Relaxed surfaces of ScTi2N2 (R-3m)

Miller indices refer to the conventional cell with roughly a = 3.1 Å, c = 21.3 Å. A slab's termination, or an adsorbate's site, needn't be the most stable one. Unless it was free, the lattice is the bulk crystal's, which may come from another functional.

A (01-15) slab with N added as an adsorbate (N17Sc8Ti16), relaxed in RPBE with the first 20 atoms held:
41
Lattice="6.198 0 0 1.5495 8.6769 0 0 0 22.3105" pbc="T T F"
N 3.099 4.817 6.341
N 6.198 4.817 6.341
Ti 1.549 6.103 6.415
Ti 4.648 6.103 6.415
N 3.099 1.517 6.501
N 6.198 1.517 6.501
Sc 1.549 3.156 6.479
Sc 4.648 3.156 6.479
Ti 1.549 0.189 6.785
Ti 4.648 0.189 6.785
Ti 3.099 4.808 8.555
Ti 6.198 4.808 8.555
N 1.549 3.392 8.673
N 4.648 3.392 8.673
N 1.549 0.133 8.803
N 4.648 0.133 8.803
Sc 3.099 1.802 8.79
Sc 6.198 1.802 8.79
Ti 1.549 7.368 8.965
Ti 4.648 7.368 8.965
Ti 1.561 3.444 10.824
Ti 4.638 3.442 10.823
Sc 1.558 0.348 11.018
Sc 4.64 0.344 11.019
N 3.1 2.034 11.011
N 6.199 1.991 11.001
N 1.54 7.408 11.137
N 4.657 7.421 11.146
Ti 3.099 6.013 11.233
Ti 6.2 5.996 11.295
Ti 6.2 1.907 12.987
Ti 3.097 1.992 13.12
N 1.531 0.621 13.302
N 4.664 0.623 13.299
Sc 1.538 7.644 13.329
Sc 4.658 7.654 13.324
N 3.098 6.104 13.356
Ti 1.661 4.676 13.523
Ti 4.538 4.683 13.526
N 6.199 6.018 13.491
N 3.103 3.538 14.222

A (01-15) slab with N added as an adsorbate (N17Sc8Ti16), relaxed in RPBE with the first 20 atoms held:
41
Lattice="6.198 0 0 1.5495 8.6769 0 0 0 22.3105" pbc="T T F"
N 3.099 4.817 6.341
N 6.198 4.817 6.341
Ti 1.549 6.103 6.415
Ti 4.648 6.103 6.415
N 3.099 1.517 6.501
N 6.198 1.517 6.501
Sc 1.549 3.156 6.479
Sc 4.648 3.156 6.479
Ti 1.549 0.189 6.785
Ti 4.648 0.189 6.785
Ti 3.099 4.808 8.555
Ti 6.198 4.808 8.555
N 1.549 3.392 8.673
N 4.648 3.392 8.673
N 1.549 0.133 8.803
N 4.648 0.133 8.803
Sc 3.099 1.802 8.79
Sc 6.198 1.802 8.79
Ti 1.549 7.368 8.965
Ti 4.648 7.368 8.965
Ti 1.552 3.456 10.782
Ti 4.651 3.451 10.86
Sc 1.548 0.329 11.004
Sc 4.649 0.348 11.023
N 3.082 2.004 11.041
N 6.214 2.004 11.04
N 1.545 7.418 11.131
N 4.652 7.423 11.118
Ti 3.099 5.998 11.22
Ti 6.193 6.004 11.217
Ti 3.048 1.939 13.074
Ti 6.254 1.936 13.075
N 1.547 0.473 13.21
N 4.648 0.605 13.343
Sc 1.541 7.673 13.316
Sc 4.653 7.67 13.313
Ti 1.55 4.798 13.394
Ti 4.644 4.774 13.412
N 3.133 6.033 13.49
N 6.161 6.026 13.479
N 1.55 3.027 13.864
